Relaxed crystal structures

LiI (Fm-3m), relaxed in r2SCAN:
{"group": "Fm-3m", "cell": {"a": 6.019}, "sites": [["Li", "4a", 0, 0, 0], ["I", "4b", 0.5, 0.5, 0.5]]}

MgPo (Fm-3m), relaxed in r2SCAN:
{"group": "Fm-3m", "cell": {"a": 6.134}, "sites": [["Mg", "4a", 0, 0, 0], ["Po", "4b", 0.5, 0.5, 0.5]]}
